Relaxed surfaces of Tc3Zr4SbBa (I4/mmm)

Miller indices refer to the conventional cell with roughly a = 4.7 Å, c = 38.4 Å. A slab's termination, or an adsorbate's site, needn't be the most stable one. Unless it was free, the lattice is the bulk crystal's, which may come from another functional.

A (001) slab (2 Ba, 2 Sb, 6 Tc and 8 Zr atoms), relaxed in r2SCAN:
18
Lattice="4.6637 0 0 0 4.6637 0 0 0 31.9471" pbc="T T F"
Ba 0 0 7.887
Sb 2.332 2.332 8.995
Zr 2.332 0 11.163
Zr 0 2.332 11.163
Tc 0 0 12.611
Tc 2.332 2.332 12.665
Zr 2.332 0 14.357
Zr 0 2.332 14.357
Tc 0 0 15.974
Tc 2.332 2.332 15.974
Zr 2.332 0 17.59
Zr 0 2.332 17.59
Tc 0 0 19.336
Tc 2.332 2.332 19.282
Zr 2.332 0 20.784
Zr 0 2.332 20.784
Sb 2.332 2.332 22.952
Ba 0 0 24.06
